Relaxed structures from a DFT study of the perfect screw dislocation in Ge (Fd-3m)

They can include metastable forms and reference structures, such as a clean host or a free molecule. Learned potentials proposed many of the starting structures, and made any amorphous part.

A clean dipole's atoms and cell (Ge576), relaxed in r2SCAN:
576
Lattice="21.306 -19.7061 2.1401 20.7117 19.7061 -1.9796 0 0 16.0607" pbc="T T T"
Ge 30.194 10.262 -0.915
Ge 13.889 9.365 -0.657
Ge 27.858 9.492 -0.699
Ge 13.883 6.906 -0.603
Ge 25.526 6.247 -0.523
Ge 20.875 9.454 -0.463
Ge 16.206 10.213 -0.52
Ge 23.194 10.296 -0.507
Ge 16.202 12.675 -0.481
Ge 23.184 12.758 -0.453
Ge 25.505 13.6 -0.539
Ge 18.572 6.145 -0.433
Ge 20.885 6.994 -0.426
Ge 18.517 13.519 -0.411
Ge 18.601 3.687 -0.297
Ge 18.494 15.979 -0.284
Ge 20.798 16.834 -0.262
Ge 20.723 19.291 -0.015
Ge 5.845 0.476 0.105
Ge 40.836 0.411 0.179
Ge 30.034 0.552 0.339
Ge 14.125 -2.938 0.419
Ge 5.721 2.926 0.385
Ge 36.093 3.63 0.539
Ge 33.774 2.77 0.649
Ge 11.846 -3.873 0.713
Ge 27.748 -2.652 0.671
Ge 8.056 3.672 0.653
Ge 11.841 -6.293 0.803
Ge 8.058 6.151 0.755
Ge 31.377 6.982 0.977
Ge 31.381 9.443 1.044
Ge 9.486 -6.983 1.131
Ge 10.379 6.936 1.132
Ge 10.384 9.398 1.069
Ge 30.474 -9.379 1.19
Ge 30.466 -6.875 1.199
Ge 29.023 6.291 1.292
Ge 12.715 10.192 1.305
Ge 12.768 2.798 1.447
Ge 29.012 3.873 1.367
Ge 26.696 10.3 1.36
Ge 26.691 12.769 1.418
Ge 32.813 -6.163 1.469
Ge 7.076 -2.772 1.471
Ge 15.067 6.108 1.453
Ge 17.387 6.95 1.547
Ge 24.373 7.029 1.517
Ge 17.379 9.41 1.504
Ge 24.366 9.487 1.488
Ge 19.695 10.254 1.545
Ge 15.036 13.493 1.518
Ge 32.731 -3.691 1.605
Ge 4.76 -3.637 1.589
Ge 26.681 3.06 1.593
Ge 15.086 3.647 1.598
Ge 22.057 6.185 1.592
Ge 19.684 12.713 1.591
Ge 21.997 13.557 1.579
Ge 10.765 -0.566 1.712
Ge 19.773 2.868 1.748
Ge 22.078 3.726 1.719
Ge 21.962 16.015 1.718
Ge 35.084 -2.923 1.821
Ge 26.553 0.649 1.848
Ge 24.348 -0.362 1.989
Ge 2.294 0.444 1.998
Ge 12.982 0.37 2.007
Ge 19.843 0.413 2.022
Ge 34.99 -0.472 2.06
Ge 17.545 -0.448 2.082
Ge 6.983 -0.335 2.138
Ge 37.319 0.382 2.159
Ge 22.106 -3.696 2.302
Ge 17.596 -2.906 2.325
Ge 24.357 -2.832 2.272
Ge 20.062 -16.837 2.398
Ge 22.37 -15.981 2.427
Ge 15.293 -3.753 2.435
Ge 4.546 3.742 2.395
Ge 19.959 -7.004 2.517
Ge 22.266 -6.147 2.531
Ge 37.277 2.833 2.501
Ge 22.348 -13.521 2.551
Ge 17.675 -12.767 2.576
Ge 24.665 -12.678 2.642
Ge 17.662 -10.305 2.615
Ge 19.979 -9.462 2.58
Ge 15.314 -6.21 2.589
Ge 15.353 -13.607 2.658
Ge 24.668 -10.214 2.666
Ge 10.635 -2.89 2.658
Ge 13.004 -9.494 2.806
Ge 26.992 -9.369 2.831
Ge 13.002 -7.043 2.801
Ge 27.02 -6.904 2.772
Ge 9.211 3.01 2.791
Ge 32.575 3.648 2.777
Ge 32.57 6.117 2.908
Ge 30.128 0.577 2.978
Ge 9.111 0.6 3.078
Ge 30.197 10.274 3.108
Ge 8.313 -6.126 3.209
Ge 27.806 -2.607 3.229
Ge 11.566 6.107 3.222
Ge 29.364 -6.154 3.283
Ge 8.323 -3.651 3.32
Ge 30.227 2.988 3.283
Ge 27.865 9.489 3.349
Ge 11.565 3.639 3.356
Ge 13.889 6.929 3.42
Ge 27.869 7.028 3.363
Ge 13.884 9.394 3.366
Ge 34.031 -7.059 3.462
Ge 25.539 6.229 3.531
Ge 16.206 10.221 3.497
Ge 23.187 10.291 3.511
Ge 16.202 12.681 3.538
Ge 25.498 13.588 3.465
Ge 25.553 3.776 3.647
Ge 18.56 6.14 3.581
Ge 20.877 6.989 3.589
Ge 20.868 9.448 3.552
Ge 23.178 12.751 3.561
Ge 18.514 13.528 3.609
Ge 3.553 -2.833 3.655
Ge 27.894 -0.213 3.69
Ge 16.276 2.823 3.667
Ge 23.249 2.915 3.749
Ge 18.588 3.68 3.717
Ge 18.486 15.989 3.741
Ge 36.338 -3.751 3.785
Ge 31.795 -2.938 3.782
Ge 20.79 16.84 3.761
Ge 38.639 -2.902 3.876
Ge 3.383 -0.387 3.998
Ge 16.317 0.376 4.035
Ge 23.292 0.459 4.008
Ge 20.701 19.295 4.029
Ge 13.998 -0.487 4.145
Ge 21.011 -0.41 4.06
Ge 38.564 -0.443 4.108
Ge 5.643 0.462 4.085
Ge 25.726 -3.605 4.197
Ge 33.968 0.376 4.192
Ge 40.866 0.411 4.163
Ge 29.585 -3.856 4.253
Ge 21.055 -2.866 4.324
Ge 23.547 -16.808 4.409
Ge 18.883 -16.026 4.436
Ge 18.757 -3.727 4.362
Ge 14.12 -2.936 4.438
Ge 5.717 2.925 4.402
Ge 18.801 -6.185 4.515
Ge 31.751 -0.565 4.501
Ge 18.856 -13.564 4.565
Ge 21.175 -12.716 4.565
Ge 21.167 -10.252 4.592
Ge 16.497 -9.487 4.636
Ge 23.488 -9.403 4.645
Ge 16.488 -7.027 4.589
Ge 23.479 -6.935 4.573
Ge 36.093 3.654 4.57
Ge 25.835 -13.507 4.655
Ge 14.186 -12.786 4.711
Ge 25.798 -6.064 4.668
Ge 11.787 -3.687 4.69
Ge 33.774 2.811 4.702
Ge 7.997 3.857 4.711
Ge 28.158 -12.701 4.849
Ge 14.182 -10.33 4.767
Ge 11.795 -6.166 4.805
Ge 8.013 6.275 4.791
Ge 28.174 -10.246 4.864
Ge 31.383 6.952 4.982
Ge 10.408 9.36 5.138
Ge 31.377 9.421 5.054
Ge 30.538 -9.586 5.208
Ge 30.573 -7.173 5.21
Ge 9.479 -6.965 5.159
Ge 10.38 6.917 5.175
Ge 29.067 6.146 5.318
Ge 29.084 3.661 5.413
Ge 12.726 10.185 5.366
Ge 26.677 10.323 5.374
Ge 26.672 12.78 5.438
Ge 32.896 -6.329 5.479
Ge 7.08 -2.813 5.454
Ge 12.774 2.762 5.499
Ge 15.064 6.093 5.47
Ge 24.362 7.03 5.539
Ge 17.377 9.408 5.521
Ge 24.358 9.489 5.508
Ge 33.071 -3.904 5.618
Ge 4.761 -3.657 5.591
Ge 26.759 2.884 5.621
Ge 15.091 3.626 5.619
Ge 22.048 6.185 5.607
Ge 17.383 6.945 5.565
Ge 19.695 10.255 5.56
Ge 19.687 12.716 5.607
Ge 15.049 13.484 5.555
Ge 22.003 13.564 5.595
Ge 9.078 0.551 5.72
Ge 22.072 3.725 5.733
Ge 21.969 16.024 5.734
Ge 35.282 -2.933 5.846
Ge 19.765 2.87 5.76
Ge 26.874 0.41 5.867
Ge 17.544 -0.451 6.047
Ge 6.86 -0.383 6.003
Ge 24.534 -0.377 6.008
Ge 19.827 0.413 6.009
Ge 35.219 -0.464 6.1
Ge 2.291 0.443 6.066
Ge 12.86 0.327 6.171
Ge 37.475 0.39 6.178
Ge 22.329 -3.682 6.32
Ge 17.588 -2.905 6.338
Ge 24.677 -2.822 6.286
Ge 20.071 -16.84 6.406
Ge 22.378 -15.993 6.436
Ge 4.543 3.745 6.407
Ge 19.982 -6.986 6.534
Ge 22.302 -6.139 6.549
Ge 15.286 -3.758 6.457
Ge 37.308 2.834 6.508
Ge 22.353 -13.532 6.563
Ge 17.682 -12.751 6.595
Ge 17.675 -10.29 6.631
Ge 19.995 -9.447 6.596
Ge 15.313 -6.216 6.597
Ge 15.363 -13.591 6.686
Ge 24.669 -12.691 6.653
Ge 24.662 -10.23 6.672
Ge 27.005 -6.948 6.749
Ge 9.21 2.874 6.662
Ge 12.996 -9.497 6.79
Ge 26.99 -9.417 6.827
Ge 12.991 -7.036 6.766
Ge 29.564 -3.928 6.811
Ge 10.631 -3.02 6.82
Ge 32.541 3.638 6.829
Ge 32.55 6.115 6.935
Ge 29.384 -6.326 7.136
Ge 31.762 -0.665 7.14
Ge 10.73 -0.61 7.1
Ge 30.192 10.255 7.115
Ge 8.289 -6.124 7.234
Ge 11.548 6.088 7.254
Ge 27.86 7.026 7.321
Ge 27.857 9.481 7.329
Ge 8.28 -3.654 7.368
Ge 11.524 3.621 7.355
Ge 13.885 6.895 7.438
Ge 13.896 9.351 7.39
Ge 34.046 -7.067 7.536
Ge 31.782 -3.086 7.494
Ge 30.23 2.863 7.457
Ge 25.55 6.179 7.514
Ge 16.208 10.209 7.521
Ge 23.188 10.303 7.528
Ge 25.501 13.602 7.493
Ge 25.573 3.709 7.63
Ge 18.566 6.149 7.599
Ge 20.881 6.996 7.606
Ge 20.87 9.456 7.57
Ge 16.209 12.67 7.566
Ge 23.178 12.764 7.582
Ge 18.52 13.52 7.63
Ge 3.571 -2.834 7.663
Ge 16.291 2.832 7.693
Ge 23.253 2.893 7.747
Ge 18.596 3.691 7.734
Ge 18.506 15.979 7.778
Ge 20.804 16.838 7.786
Ge 36.383 -3.765 7.851
Ge 38.663 -2.902 7.934
Ge 3.522 -0.384 8.022
Ge 21 -0.417 8.039
Ge 27.905 -0.433 8.019
Ge 16.452 0.386 8.04
Ge 23.304 0.435 7.974
Ge 20.724 19.295 8.02
Ge 14.194 -0.468 8.125
Ge 33.881 0.314 8.054
Ge 5.841 0.478 8.136
Ge 38.566 -0.446 8.178
Ge 40.846 0.415 8.208
Ge 18.797 -3.722 8.347
Ge 21.121 -2.873 8.296
Ge 23.541 -16.804 8.435
Ge 18.9 -16.016 8.448
Ge 25.814 -3.672 8.41
Ge 30.092 0.541 8.426
Ge 5.718 2.928 8.416
Ge 18.802 -6.182 8.525
Ge 14.113 -2.934 8.451
Ge 28.158 -2.872 8.53
Ge 18.866 -13.559 8.577
Ge 21.181 -12.716 8.575
Ge 21.17 -10.258 8.606
Ge 16.484 -7.027 8.602
Ge 23.482 -6.957 8.585
Ge 36.099 3.628 8.572
Ge 25.837 -13.502 8.679
Ge 14.171 -12.775 8.73
Ge 16.495 -9.487 8.651
Ge 23.489 -9.417 8.659
Ge 25.806 -6.127 8.694
Ge 11.837 -3.875 8.743
Ge 33.783 2.758 8.686
Ge 8.052 3.675 8.686
Ge 14.166 -10.306 8.78
Ge 11.838 -6.295 8.834
Ge 8.053 6.154 8.792
Ge 28.151 -12.671 8.916
Ge 28.159 -10.218 8.907
Ge 31.374 6.972 9.007
Ge 10.378 9.398 9.147
Ge 31.378 9.435 9.074
Ge 30.515 -9.516 9.22
Ge 30.539 -7.072 9.205
Ge 9.483 -6.988 9.162
Ge 10.372 6.936 9.196
Ge 29.019 6.273 9.32
Ge 12.715 10.183 9.35
Ge 29.015 3.849 9.395
Ge 26.695 10.296 9.385
Ge 26.689 12.766 9.446
Ge 32.841 -6.208 9.492
Ge 7.068 -2.77 9.503
Ge 12.764 2.801 9.491
Ge 15.067 6.108 9.494
Ge 24.378 7.011 9.528
Ge 17.379 9.41 9.544
Ge 24.369 9.475 9.508
Ge 32.871 -3.729 9.621
Ge 4.753 -3.635 9.622
Ge 26.738 2.896 9.649
Ge 15.083 3.647 9.633
Ge 22.059 6.175 9.614
Ge 17.385 6.95 9.582
Ge 19.694 10.256 9.58
Ge 19.683 12.715 9.631
Ge 15.028 13.487 9.561
Ge 21.995 13.564 9.615
Ge 10.76 -0.564 9.741
Ge 22.082 3.714 9.738
Ge 35.18 -2.943 9.843
Ge 19.774 2.863 9.769
Ge 21.963 16.021 9.763
Ge 26.662 0.417 9.937
Ge 24.391 -0.398 10.043
Ge 2.296 0.448 10.032
Ge 12.976 0.373 10.042
Ge 19.848 0.407 10.038
Ge 17.547 -0.45 10.103
Ge 35.024 -0.49 10.086
Ge 6.979 -0.332 10.169
Ge 37.339 0.38 10.189
Ge 17.606 -2.909 10.331
Ge 20.067 -16.835 10.428
Ge 15.297 -3.756 10.449
Ge 22.272 -3.698 10.356
Ge 24.59 -2.844 10.356
Ge 4.548 3.75 10.427
Ge 22.374 -15.981 10.458
Ge 19.977 -6.998 10.545
Ge 37.284 2.831 10.532
Ge 22.347 -13.522 10.582
Ge 17.679 -12.765 10.607
Ge 17.669 -10.302 10.645
Ge 19.989 -9.459 10.609
Ge 15.315 -6.212 10.616
Ge 22.294 -6.154 10.559
Ge 15.357 -13.608 10.69
Ge 24.663 -12.682 10.671
Ge 24.661 -10.22 10.693
Ge 10.626 -2.889 10.685
Ge 13.002 -9.498 10.835
Ge 13.001 -7.047 10.829
Ge 26.985 -6.919 10.777
Ge 29.348 -3.664 10.844
Ge 9.211 3.014 10.823
Ge 32.569 3.641 10.811
Ge 26.979 -9.378 10.857
Ge 32.566 6.113 10.94
Ge 29.324 -6.136 11.07
Ge 9.109 0.604 11.107
Ge 30.108 0.585 11.069
Ge 30.194 10.271 11.135
Ge 8.31 -6.128 11.237
Ge 8.318 -3.652 11.348
Ge 30.213 3 11.33
Ge 11.559 6.121 11.276
Ge 11.561 3.647 11.402
Ge 27.864 7.024 11.385
Ge 13.878 9.399 11.41
Ge 27.862 9.486 11.374
Ge 34.025 -7.07 11.502
Ge 25.54 6.207 11.534
Ge 13.887 6.933 11.46
Ge 16.203 10.222 11.536
Ge 23.189 10.291 11.529
Ge 25.501 13.587 11.493
Ge 31.647 -2.921 11.596
Ge 25.552 3.748 11.636
Ge 18.564 6.136 11.607
Ge 20.879 6.985 11.611
Ge 20.873 9.445 11.578
Ge 16.191 12.683 11.58
Ge 23.181 12.75 11.586
Ge 18.506 13.529 11.647
Ge 3.555 -2.829 11.694
Ge 16.276 2.82 11.694
Ge 18.588 3.676 11.738
Ge 23.245 2.903 11.767
Ge 18.469 15.989 11.791
Ge 20.779 16.84 11.804
Ge 36.315 -3.76 11.856
Ge 38.621 -2.907 11.935
Ge 27.959 -0.35 11.936
Ge 3.385 -0.383 12.032
Ge 23.282 0.448 12.029
Ge 21.001 -0.415 12.076
Ge 38.563 -0.447 12.147
Ge 16.313 0.373 12.056
Ge 5.644 0.468 12.119
Ge 20.699 19.296 12.066
Ge 13.996 -0.492 12.17
Ge 33.985 0.368 12.206
Ge 40.865 0.409 12.199
Ge 21.053 -2.873 12.307
Ge 23.549 -16.804 12.442
Ge 18.755 -3.733 12.358
Ge 5.719 2.933 12.434
Ge 18.887 -16.026 12.468
Ge 18.804 -6.189 12.539
Ge 25.75 -3.638 12.469
Ge 14.115 -2.94 12.452
Ge 31.766 -0.579 12.472
Ge 18.856 -13.566 12.597
Ge 21.174 -12.719 12.596
Ge 21.163 -10.257 12.625
Ge 16.489 -7.031 12.615
Ge 23.473 -6.951 12.607
Ge 36.09 3.648 12.599
Ge 25.835 -13.497 12.687
Ge 14.184 -12.79 12.741
Ge 16.497 -9.49 12.664
Ge 23.483 -9.414 12.68
Ge 25.793 -6.102 12.724
Ge 11.783 -3.688 12.712
Ge 28.063 -2.768 12.695
Ge 33.769 2.803 12.729
Ge 8 3.868 12.742
Ge 14.18 -10.333 12.796
Ge 11.793 -6.167 12.833
Ge 8.011 6.29 12.819
Ge 28.157 -12.681 12.883
Ge 28.156 -10.222 12.895
Ge 31.377 6.958 13.011
Ge 31.374 9.425 13.083
Ge 30.479 -9.43 13.211
Ge 9.477 -6.967 13.186
Ge 30.48 -6.957 13.186
Ge 10.357 6.998 13.196
Ge 10.357 9.476 13.153
Ge 29.059 6.163 13.349
Ge 29.054 3.685 13.448
Ge 12.701 10.221 13.389
Ge 26.679 10.324 13.4
Ge 32.847 -6.299 13.484
Ge 7.086 -2.812 13.484
Ge 12.781 2.754 13.527
Ge 15.069 6.091 13.5
Ge 24.358 7.038 13.539
Ge 24.359 9.492 13.522
Ge 26.675 12.78 13.466
Ge 32.814 -3.881 13.588
Ge 4.769 -3.657 13.622
Ge 15.096 3.624 13.649
Ge 22.048 6.186 13.628
Ge 17.389 6.941 13.594
Ge 17.382 9.404 13.55
Ge 19.7 10.251 13.588
Ge 19.69 12.712 13.634
Ge 15.015 13.5 13.581
Ge 22.007 13.559 13.621
Ge 9.082 0.554 13.748
Ge 26.707 2.963 13.659
Ge 22.064 3.728 13.748
Ge 19.76 2.869 13.78
Ge 21.978 16.021 13.76
Ge 35.106 -2.937 13.85
Ge 26.788 0.525 13.912
Ge 6.864 -0.381 14.033
Ge 24.48 -0.366 14.047
Ge 19.811 0.413 14.024
Ge 17.533 -0.454 14.067
Ge 35.196 -0.469 14.133
Ge 2.291 0.444 14.1
Ge 12.866 0.322 14.202
Ge 37.459 0.379 14.21
Ge 17.569 -2.91 14.336
Ge 24.464 -2.823 14.343
Ge 20.071 -16.842 14.439
Ge 22.183 -3.691 14.354
Ge 4.546 3.751 14.44
Ge 22.378 -15.992 14.469
Ge 15.274 -3.763 14.468
Ge 37.299 2.826 14.537
Ge 22.352 -13.531 14.596
Ge 17.678 -12.757 14.625
Ge 19.986 -9.455 14.629
Ge 19.972 -6.996 14.567
Ge 15.311 -6.219 14.622
Ge 22.286 -6.146 14.581
Ge 15.358 -13.596 14.717
Ge 24.667 -12.686 14.688
Ge 17.668 -10.297 14.663
Ge 24.656 -10.226 14.712
Ge 9.213 2.878 14.687
Ge 12.994 -9.497 14.818
Ge 12.99 -7.037 14.793
Ge 26.967 -6.939 14.797
Ge 10.639 -3.019 14.849
Ge 26.981 -9.407 14.872
Ge 32.526 3.642 14.853
Ge 29.216 -3.617 15.009
Ge 32.543 6.118 14.962
Ge 29.272 -6.096 15.125
Ge 10.733 -0.609 15.13
Ge 31.731 -0.615 15.114
Ge 8.292 -6.123 15.262
Ge 11.547 6.103 15.252
Ge 8.288 -3.653 15.397
Ge 11.526 3.631 15.367
Ge 27.856 7.042 15.356
Ge 31.589 -3.01 15.514
Ge 30.204 2.883 15.478
Ge 34 -7.026 15.558
Ge 25.519 3.808 15.643
Ge 3.578 -2.836 15.691
Ge 16.297 2.828 15.722
Ge 23.226 2.92 15.774
Ge 36.269 -3.748 15.863
Ge 38.588 -2.903 15.958
Ge 27.767 -0.28 16.039
Ge 23.251 0.463 15.998
Ge 3.526 -0.386 16.052
Ge 20.957 -0.406 16.065
Ge 33.853 0.329 16.076
Ge 16.457 0.382 16.07
Ge 14.201 -0.475 16.155
Ge 38.549 -0.447 16.212
Ge 20.995 -2.865 16.314
Ge 18.713 -3.727 16.37
Ge 25.561 -3.648 16.401
Ge 23.543 -16.802 16.468
Ge 18.893 -16.022 16.478
Ge 18.861 -13.564 16.608
Ge 21.176 -12.719 16.607
Ge 21.163 -10.26 16.64
Ge 16.474 -7.032 16.632
Ge 23.469 -6.954 16.631
Ge 18.786 -6.185 16.555
Ge 25.84 -13.495 16.712
Ge 16.487 -9.492 16.681
Ge 23.48 -9.414 16.698
Ge 25.785 -6.097 16.743
Ge 14.165 -12.777 16.76
Ge 14.16 -10.308 16.809
Ge 28.156 -12.661 16.949
Ge 28.16 -10.204 16.939
